Trigonal CaSb2S4 from first principles

CaSb2S4 was derived from CaBi2S4 (R-3m; itself a constructed crystal) by replacing Bi by Sb.

The geometry is from rev-vdW-DF2 (Quantum ESPRESSO, 60 Ry cutoff) under symmetry constraints. Values from the hybrid HSE06+D3(BJ) (VASP) and the machine-learned potential SevenNet-l3i5+D3(BJ) follow a separate relaxation.

Computing times, on virtual CPUs of a shared Intel Xeon server
Method | k-points | One run
rev-vdW-DF2 (Quantum ESPRESSO) | 8×8×8 | 2.8 min on 6 CPUs
r2SCAN+D3(BJ) (VASP) | 8×8×8 | not given
RS-DDH (VASP) | 4×4×4 | not given
HSE06+D3(BJ) (VASP) | 4×4×4 | not given
SevenNet-l3i5+D3(BJ) | n/a | under 1 s on 1 CPU
One run is the wall time to compute the 7-atom cell from scratch, at fixed geometry with those k-points, plus any analysis of its bands, orbitals and charges, which differs between methods. One run of RS-DDH (VASP) leaves out the run for its permittivity. Semilocal runs correct the energies, forces and stresses of HSE06+D3(BJ) (VASP) for a coarse k-mesh, and a single run's time leaves them out.

Spin-orbit coupling is left out of the properties listed below, though the crystal holds Sb. The formation energy's elemental references include the S8 molecule. HSE06+D3(BJ) (VASP): In tests on layered crystals, this functional made a layer's own lattice about 1% too small, and put the layers about 3% too close. The HSE06+D3(BJ) k-mesh is coarse, which can put its gap about 0.05 eV off.

Trigonal, R-3m (No. 166, hexagonal axes), with a = 3.950 Å, c = 37.608 Å
S 6c (0, 0, 0.1305), 6c (0, 0, 0.2898)
Ca 3a (0, 0, 0)
Sb 6c (0, 0, 0.4263)

Ca has 6 S at 2.81 Å; Sb has 6 S at 2.68 to 2.94 Å.

Property | rev-vdW-DF2 | HSE06+D3(BJ) | SevenNet-l3i5+D3(BJ)
Band gap (eV) | 0.81 | 1.33 | n/a
Formation energy (eV/atom) | −0.887 | −0.904 | −0.875
Volume per atom (Å³) | 24.20 | 22.87 | 23.13
Bulk modulus (GPa) | 38 | n/a | 47
Harmonic-mean electron mass (m_e) | 0.270 | 0.296 | n/a
Harmonic-mean hole mass (m_e) | 0.71 | 0.60 | n/a

In rev-vdW-DF2 the gap is direct; the valence edge is mainly S p; the conduction edge is mainly Sb p and S s. r2SCAN+D3(BJ) in the program VASP disagrees on the harmonic-mean hole mass, giving 1.26 m_e. Local-orbital PBEsol+D3 in the program SIESTA disagrees on the harmonic-mean hole mass, giving 0.24 m_e.

At 0 K, rev-vdW-DF2 finds no imaginary vibration at the zone centre.